Relaxed structures: Pmc21 InGaN2(100) [wurtzite (11-20)] on P21/m ZrSe3(001)

2 cells of InGaN2(100) on 3 of ZrSe3(001), with [001] along [100]; the film is strained by −0.6% and −3.5% in the plane and +1.9% along its normal. The learned potential PET-MAD placed the film on the substrate, for up to three pairs of terminations. DFT then relaxed up to 6 Å on each side of the interface, with the rest of the substrate held and the rest of the film rigid, and the same atoms of each slab alone.

The interface (28 Ga, 28 In, 56 N, 54 Se and 18 Zr atoms), relaxed in r2SCAN+rVV10:
184
Lattice="0 5.4177 0 -11.283 0 0 0 0 64" pbc="T T F"
Se -10.35 2.155 6.908
Se -6.589 2.155 6.908
Se -2.828 2.155 6.908
Se -10.341 5.232 6.883
Se -6.58 5.232 6.883
Se -2.819 5.232 6.883
Zr -8.465 0.978 8.528
Zr -4.704 0.978 8.528
Zr -0.943 0.978 8.528
Se -8.462 3.69 9.515
Se -4.701 3.69 9.515
Se -0.94 3.69 9.515
Se -10.344 0.977 10.511
Se -6.583 0.977 10.511
Se -2.822 0.977 10.511
Zr -10.343 3.688 11.497
Zr -6.582 3.688 11.497
Zr -2.821 3.688 11.497
Se -8.462 2.49 13.101
Se -4.701 2.49 13.101
Se -0.94 2.49 13.101
Se -8.462 4.844 13.159
Se -4.701 4.844 13.159
Se -0.94 4.844 13.159
Se -10.343 1.056 16.338
Se -6.582 1.056 16.338
Se -2.821 1.056 16.338
Se -10.343 3.41 16.395
Se -6.582 3.41 16.395
Se -2.821 3.41 16.395
Zr -8.462 2.211 18
Zr -4.701 2.211 18
Zr -0.94 2.211 18
Se -8.462 4.924 18.972
Se -4.701 4.924 18.972
Se -0.94 4.924 18.972
Se -10.343 2.209 19.988
Se -6.582 2.209 19.988
Se -2.821 2.209 19.988
Zr -10.343 4.922 20.961
Zr -6.582 4.922 20.961
Zr -2.821 4.922 20.961
Se -8.462 0.66 22.623
Se -4.701 0.66 22.623
Se -0.94 0.66 22.623
Se -8.462 3.724 22.565
Se -4.701 3.724 22.565
Se -0.94 3.724 22.565
Se -10.343 2.29 25.802
Se -6.582 2.29 25.802
Se -2.821 2.29 25.802
Se -10.343 4.644 25.859
Se -6.582 4.644 25.859
Se -2.821 4.644 25.859
Zr -8.462 3.445 27.464
Zr -4.701 3.445 27.464
Zr -0.94 3.445 27.464
Se -8.47 0.725 28.436
Se -4.708 0.735 28.425
Se -0.927 0.756 28.426
Se -2.817 3.456 29.446
Se -10.341 3.449 29.459
Se -6.587 3.432 29.454
Zr -10.344 0.745 30.438
Zr -6.592 0.704 30.412
Zr -2.812 0.766 30.395
Se -0.955 4.941 31.949
Se -4.759 1.922 31.986
Se -8.444 1.96 31.975
Se -4.623 4.978 32.024
Se -0.942 1.893 32.162
Se -8.491 5.026 32.204
In -0.141 1.78 35.003
N -9.421 2.404 35.001
N -3.787 2.401 35.017
In -9.527 4.486 34.989
In -3.94 4.472 35.036
N -5.939 5.112 35.024
N -0.246 5.114 35.017
In -5.785 1.762 35.059
N -1.199 2.629 36.63
N -8.508 5.341 36.641
N -2.85 5.337 36.628
Ga -8.619 1.855 36.662
Ga -2.956 1.853 36.663
N -6.857 2.636 36.651
Ga -6.75 4.567 36.678
Ga -1.085 4.561 36.653
In -5.852 1.842 38.364
In -0.214 1.841 38.356
N -9.433 2.395 38.388
N -3.785 2.393 38.383
In -9.501 4.55 38.357
In -3.846 4.549 38.355
N -5.913 5.105 38.392
N -0.281 5.104 38.385
Ga -8.594 1.833 40.066
Ga -2.953 1.833 40.066
N -6.838 2.616 40.066
N -1.197 2.616 40.066
Ga -6.756 4.548 40.066
Ga -1.115 4.548 40.066
N -8.514 5.323 40.068
N -2.873 5.323 40.068
In -5.851 1.838 41.769
In -0.209 1.838 41.769
N -9.432 2.385 41.769
N -3.79 2.385 41.769
In -9.505 4.538 41.771
In -3.863 4.538 41.771
N -5.926 5.099 41.77
N -0.284 5.099 41.77
Ga -8.594 1.833 43.472
Ga -2.953 1.833 43.472
N -6.838 2.616 43.472
N -1.197 2.616 43.472
Ga -6.756 4.548 43.472
Ga -1.115 4.548 43.472
N -8.514 5.323 43.474
N -2.873 5.323 43.474
In -5.851 1.838 45.175
In -0.209 1.838 45.175
N -9.432 2.385 45.175
N -3.79 2.385 45.175
In -9.505 4.538 45.177
In -3.863 4.538 45.177
N -5.926 5.099 45.176
N -0.284 5.099 45.176
Ga -8.594 1.833 46.878
Ga -2.953 1.833 46.878
N -6.838 2.616 46.878
N -1.197 2.616 46.878
Ga -6.756 4.548 46.878
Ga -1.115 4.548 46.878
N -8.514 5.323 46.88
N -2.873 5.323 46.88
In -5.851 1.838 48.581
In -0.209 1.838 48.581
N -9.432 2.385 48.58
N -3.79 2.385 48.58
In -9.505 4.538 48.583
In -3.863 4.538 48.583
N -5.926 5.099 48.582
N -0.284 5.099 48.582
Ga -8.594 1.833 50.284
Ga -2.953 1.833 50.284
N -6.838 2.616 50.284
N -1.197 2.616 50.284
Ga -6.756 4.548 50.284
Ga -1.115 4.548 50.284
N -8.514 5.323 50.286
N -2.873 5.323 50.286
In -5.851 1.838 51.986
In -0.209 1.838 51.986
N -9.432 2.385 51.986
N -3.79 2.385 51.986
In -9.505 4.538 51.989
In -3.863 4.538 51.989
N -5.926 5.099 51.987
N -0.284 5.099 51.987
Ga -8.581 1.83 53.657
Ga -2.939 1.83 53.657
N -6.82 2.607 53.706
N -1.179 2.607 53.706
Ga -6.776 4.54 53.657
Ga -1.135 4.54 53.657
N -8.537 5.316 53.707
N -2.895 5.316 53.707
N -9.418 2.412 55.352
N -3.777 2.412 55.352
N -5.939 5.119 55.352
N -0.297 5.119 55.352
In -5.814 1.857 55.456
In -0.172 1.857 55.456
In -9.542 4.566 55.457
In -3.901 4.566 55.457
Ga -8.376 1.747 56.831
Ga -2.735 1.747 56.831
Ga -6.978 4.454 56.832
Ga -1.336 4.454 56.832
N -6.802 2.658 57.162
N -1.16 2.658 57.162
N -8.553 5.368 57.164
N -2.911 5.368 57.164

The strained slab of Pmc21 InGaN2(100) [wurtzite (11-20)] alone (28 Ga, 28 In and 56 N atoms), relaxed in r2SCAN+rVV10:
112
Lattice="0 5.4177 0 -11.283 0 0 0 0 35.84" pbc="T T F"
N -9.422 2.369 6.835
N -3.781 2.369 6.835
N -5.934 5.078 6.835
N -0.293 5.078 6.835
In -5.77 1.725 6.902
In -0.129 1.725 6.902
In -9.587 4.434 6.902
In -3.945 4.434 6.902
Ga -8.612 1.835 8.506
Ga -2.971 1.835 8.506
N -6.853 2.612 8.489
N -1.211 2.612 8.489
Ga -6.745 4.544 8.506
Ga -1.103 4.544 8.506
N -8.504 5.321 8.489
N -2.863 5.32 8.489
In -5.858 1.827 10.214
In -0.217 1.827 10.214
N -9.433 2.379 10.233
N -3.792 2.379 10.233
In -9.499 4.534 10.215
In -3.858 4.534 10.215
N -5.924 5.089 10.233
N -0.282 5.089 10.233
Ga -8.598 1.823 11.917
Ga -2.956 1.823 11.917
N -6.842 2.606 11.917
N -1.2 2.606 11.917
Ga -6.76 4.538 11.917
Ga -1.118 4.538 11.917
N -8.518 5.313 11.919
N -2.876 5.313 11.919
In -5.854 1.828 13.62
In -0.212 1.828 13.62
N -9.435 2.374 13.619
N -3.794 2.374 13.619
In -9.508 4.528 13.622
In -3.867 4.528 13.622
N -5.929 5.088 13.621
N -0.287 5.088 13.621
Ga -8.598 1.823 15.323
Ga -2.956 1.823 15.323
N -6.842 2.606 15.323
N -1.2 2.606 15.323
Ga -6.76 4.538 15.323
Ga -1.118 4.538 15.323
N -8.518 5.313 15.325
N -2.876 5.313 15.325
In -5.854 1.828 17.026
In -0.212 1.828 17.026
N -9.435 2.374 17.025
N -3.794 2.374 17.025
In -9.508 4.528 17.028
In -3.867 4.528 17.028
N -5.929 5.088 17.026
N -0.287 5.088 17.026
Ga -8.598 1.823 18.729
Ga -2.956 1.823 18.729
N -6.842 2.606 18.729
N -1.2 2.606 18.729
Ga -6.76 4.538 18.729
Ga -1.118 4.538 18.729
N -8.518 5.313 18.731
N -2.876 5.313 18.731
In -5.854 1.828 20.431
In -0.212 1.828 20.431
N -9.435 2.374 20.431
N -3.794 2.374 20.431
In -9.508 4.528 20.434
In -3.867 4.528 20.434
N -5.929 5.088 20.432
N -0.287 5.088 20.432
Ga -8.598 1.823 22.135
Ga -2.956 1.823 22.135
N -6.842 2.606 22.134
N -1.2 2.606 22.134
Ga -6.76 4.538 22.135
Ga -1.118 4.538 22.135
N -8.518 5.313 22.136
N -2.876 5.313 22.136
In -5.854 1.828 23.837
In -0.212 1.828 23.837
N -9.435 2.374 23.837
N -3.794 2.374 23.837
In -9.508 4.528 23.84
In -3.867 4.528 23.84
N -5.929 5.088 23.838
N -0.287 5.088 23.838
Ga -8.584 1.82 25.507
Ga -2.942 1.82 25.507
Ga -6.779 4.53 25.508
Ga -1.138 4.53 25.508
N -6.824 2.597 25.557
N -1.182 2.597 25.557
N -8.54 5.306 25.557
N -2.898 5.306 25.557
N -9.421 2.401 27.203
N -3.78 2.401 27.203
N -5.942 5.109 27.203
N -0.301 5.109 27.203
In -5.817 1.847 27.307
In -0.175 1.847 27.307
In -9.546 4.556 27.308
In -3.904 4.556 27.308
Ga -8.379 1.736 28.682
Ga -2.738 1.736 28.682
Ga -6.981 4.444 28.683
Ga -1.34 4.444 28.683
N -6.805 2.647 29.013
N -1.164 2.647 29.013
N -8.556 5.358 29.015
N -2.915 5.358 29.015

The interface (28 Ga, 28 In, 56 N, 54 Se and 18 Zr atoms), relaxed in r2SCAN+rVV10:
184
Lattice="0 5.4177 0 -11.283 0 0 0 0 64" pbc="T T F"
Se -10.35 2.155 6.909
Se -6.589 2.155 6.909
Se -2.828 2.155 6.909
Se -10.341 5.232 6.884
Se -6.58 5.232 6.884
Se -2.819 5.232 6.884
Zr -8.465 0.978 8.529
Zr -4.704 0.978 8.529
Zr -0.943 0.978 8.529
Se -8.462 3.69 9.516
Se -4.701 3.69 9.516
Se -0.94 3.69 9.516
Se -10.344 0.977 10.511
Se -6.583 0.977 10.511
Se -2.822 0.977 10.511
Zr -10.343 3.688 11.498
Zr -6.582 3.688 11.498
Zr -2.821 3.688 11.498
Se -8.462 2.49 13.102
Se -4.701 2.49 13.102
Se -0.94 2.49 13.102
Se -8.462 4.844 13.159
Se -4.701 4.844 13.159
Se -0.94 4.844 13.159
Se -10.343 1.056 16.339
Se -6.582 1.056 16.339
Se -2.821 1.056 16.339
Se -10.343 3.41 16.396
Se -6.582 3.41 16.396
Se -2.821 3.41 16.396
Zr -8.462 2.211 18.001
Zr -4.701 2.211 18.001
Zr -0.94 2.211 18.001
Se -8.462 4.924 18.973
Se -4.701 4.924 18.973
Se -0.94 4.924 18.973
Se -10.343 2.209 19.989
Se -6.582 2.209 19.989
Se -2.821 2.209 19.989
Zr -10.343 4.922 20.962
Zr -6.582 4.922 20.962
Zr -2.821 4.922 20.962
Se -8.462 0.66 22.623
Se -4.701 0.66 22.623
Se -0.94 0.66 22.623
Se -8.462 3.724 22.566
Se -4.701 3.724 22.566
Se -0.94 3.724 22.566
Se -10.343 2.29 25.803
Se -6.582 2.29 25.803
Se -2.821 2.29 25.803
Se -10.343 4.644 25.86
Se -6.582 4.644 25.86
Se -2.821 4.644 25.86
Zr -8.462 3.445 27.465
Zr -4.701 3.445 27.465
Zr -0.94 3.445 27.465
Se -8.48 0.72 28.44
Se -4.7 0.743 28.418
Se -0.927 0.755 28.44
Se -6.585 3.434 29.445
Se -2.817 3.455 29.447
Se -10.344 3.45 29.463
Zr -6.582 0.708 30.404
Zr -2.822 0.765 30.408
Zr -10.346 0.743 30.455
Se -8.434 1.999 31.916
Se -4.757 1.878 32.039
Se -4.666 4.943 31.953
Se -0.971 4.944 31.973
Se -0.923 1.869 32.19
Se -8.468 5.088 32.27
N -11.062 0.059 34.945
N -9.33 2.767 34.921
N -5.41 0.076 34.98
N -3.664 2.786 34.964
Ga -10.921 1.869 35.227
Ga -9.459 4.584 35.192
Ga -5.248 1.879 35.284
Ga -3.833 4.581 35.299
In -8.343 1.981 36.626
In -0.749 4.686 36.647
In -2.671 1.983 36.66
N -0.638 2.541 36.742
In -6.424 4.693 36.659
N -8.459 5.25 36.723
N -6.302 2.548 36.751
N -2.788 5.257 36.765
N -11.043 0.03 38.397
N -5.404 0.031 38.396
Ga -11.083 1.961 38.435
Ga -5.451 1.962 38.439
N -9.325 2.74 38.387
N -3.694 2.741 38.395
Ga -9.286 4.672 38.428
Ga -3.646 4.673 38.444
In -8.36 1.973 40.109
In -2.718 1.973 40.109
N -6.3 2.52 40.109
N -0.658 2.52 40.109
In -6.373 4.674 40.111
In -0.731 4.674 40.111
N -8.435 5.234 40.11
N -2.793 5.234 40.11
N -11.023 0.041 41.814
N -5.382 0.041 41.814
Ga -11.104 1.968 41.812
Ga -5.462 1.968 41.812
N -9.347 2.751 41.812
N -3.706 2.751 41.812
Ga -9.266 4.684 41.813
Ga -3.624 4.684 41.813
In -8.36 1.973 43.515
In -2.718 1.973 43.515
N -6.3 2.52 43.515
N -0.658 2.52 43.515
In -6.373 4.674 43.517
In -0.731 4.674 43.517
N -8.435 5.234 43.516
N -2.793 5.234 43.516
N -11.023 0.041 45.22
N -5.382 0.041 45.22
Ga -11.104 1.968 45.218
Ga -5.462 1.968 45.218
N -9.347 2.751 45.218
N -3.706 2.751 45.218
Ga -9.266 4.684 45.219
Ga -3.624 4.684 45.219
In -8.36 1.973 46.921
In -2.718 1.973 46.921
N -6.3 2.52 46.921
N -0.658 2.52 46.921
In -6.373 4.674 46.923
In -0.731 4.674 46.923
N -8.435 5.234 46.922
N -2.793 5.234 46.922
N -11.023 0.041 48.626
N -5.382 0.041 48.626
Ga -11.104 1.968 48.624
Ga -5.462 1.968 48.624
N -9.347 2.751 48.624
N -3.706 2.751 48.624
Ga -9.266 4.684 48.625
Ga -3.624 4.684 48.625
In -8.36 1.973 50.327
In -2.718 1.973 50.327
N -6.3 2.52 50.327
N -0.658 2.52 50.327
In -6.373 4.674 50.329
In -0.731 4.674 50.329
N -8.435 5.234 50.328
N -2.793 5.234 50.328
N -11.023 0.041 52.032
N -5.382 0.041 52.032
Ga -11.104 1.968 52.03
Ga -5.462 1.968 52.03
N -9.347 2.751 52.03
N -3.706 2.751 52.03
Ga -9.266 4.684 52.031
Ga -3.624 4.684 52.031
In -8.359 1.971 53.725
In -2.717 1.971 53.725
N -6.293 2.521 53.721
N -0.652 2.521 53.721
In -6.367 4.678 53.73
In -0.725 4.678 53.73
N -8.432 5.23 53.722
N -2.791 5.23 53.722
Ga -11.113 1.981 55.444
Ga -5.471 1.981 55.444
Ga -9.254 4.689 55.446
Ga -3.612 4.689 55.446
N -11.014 0.048 55.456
N -5.372 0.048 55.456
N -9.353 2.756 55.453
N -3.712 2.756 55.453
In -8.251 1.862 57.02
In -2.61 1.862 57.02
In -6.472 4.572 57.025
In -0.831 4.572 57.025
N -6.271 2.52 57.12
N -0.63 2.52 57.12
N -8.455 5.226 57.125
N -2.813 5.226 57.125

The strained slab of Pmc21 InGaN2(100) [wurtzite (11-20)] alone (28 Ga, 28 In and 56 N atoms), relaxed in r2SCAN+rVV10:
112
Lattice="0 5.4177 0 -11.283 0 0 0 0 35.84" pbc="T T F"
N -11.064 0.069 6.826
N -5.423 0.069 6.826
N -9.319 2.778 6.825
N -3.677 2.778 6.825
Ga -10.891 1.864 7.157
Ga -5.249 1.864 7.157
Ga -9.492 4.573 7.158
Ga -3.851 4.573 7.158
In -8.327 1.984 8.53
In -2.685 1.984 8.53
In -6.414 4.693 8.531
In -0.773 4.693 8.531
N -6.29 2.544 8.638
N -0.649 2.544 8.638
N -8.451 5.254 8.639
N -2.809 5.254 8.639
N -11.051 0.028 10.283
N -5.41 0.028 10.283
Ga -11.09 1.96 10.328
Ga -5.449 1.96 10.328
N -9.332 2.739 10.281
N -3.69 2.739 10.281
Ga -9.291 4.671 10.329
Ga -3.65 4.671 10.329
In -8.363 1.973 12
In -2.721 1.973 12
N -6.302 2.519 12
N -0.661 2.519 12
In -6.375 4.673 12.002
In -0.734 4.673 12.002
N -8.438 5.233 12.001
N -2.796 5.233 12.001
N -11.026 0.04 13.705
N -5.385 0.04 13.705
Ga -11.106 1.968 13.703
Ga -5.465 1.968 13.703
N -9.35 2.751 13.703
N -3.709 2.751 13.703
Ga -9.268 4.683 13.704
Ga -3.627 4.683 13.704
In -8.363 1.973 15.406
In -2.721 1.973 15.406
N -6.302 2.519 15.406
N -0.661 2.519 15.406
In -6.375 4.673 15.408
In -0.734 4.673 15.408
N -8.438 5.233 15.407
N -2.796 5.233 15.407
N -11.026 0.04 17.111
N -5.385 0.04 17.111
Ga -11.106 1.968 17.109
Ga -5.465 1.968 17.109
N -9.35 2.751 17.109
N -3.709 2.751 17.109
Ga -9.268 4.683 17.11
Ga -3.627 4.683 17.11
In -8.363 1.973 18.812
In -2.721 1.973 18.812
N -6.302 2.519 18.812
N -0.661 2.519 18.812
In -6.375 4.673 18.814
In -0.734 4.673 18.814
N -8.438 5.233 18.813
N -2.796 5.233 18.813
N -11.026 0.04 20.517
N -5.385 0.04 20.517
Ga -11.106 1.968 20.515
Ga -5.465 1.968 20.515
N -9.35 2.751 20.515
N -3.709 2.751 20.515
Ga -9.268 4.683 20.515
Ga -3.627 4.683 20.515
In -8.363 1.973 22.218
In -2.721 1.973 22.218
N -6.302 2.519 22.218
N -0.661 2.519 22.218
In -6.375 4.673 22.22
In -0.734 4.673 22.22
N -8.438 5.233 22.219
N -2.796 5.233 22.219
N -11.026 0.04 23.923
N -5.385 0.04 23.923
Ga -11.106 1.968 23.921
Ga -5.465 1.968 23.921
N -9.35 2.751 23.921
N -3.709 2.751 23.921
Ga -9.268 4.683 23.921
Ga -3.627 4.683 23.921
In -8.361 1.971 25.616
In -2.72 1.971 25.616
N -6.296 2.52 25.612
N -0.654 2.52 25.612
In -6.37 4.678 25.621
In -0.728 4.678 25.621
N -8.435 5.23 25.613
N -2.794 5.23 25.613
N -11.017 0.047 27.347
N -5.375 0.047 27.347
Ga -11.116 1.98 27.335
Ga -5.474 1.98 27.335
N -9.356 2.755 27.344
N -3.715 2.755 27.344
Ga -9.256 4.689 27.337
Ga -3.615 4.689 27.337
In -8.254 1.861 28.91
In -2.612 1.861 28.91
In -6.475 4.572 28.915
In -0.834 4.572 28.915
N -6.274 2.52 29.011
N -0.633 2.52 29.011
N -8.458 5.226 29.015
N -2.816 5.226 29.015
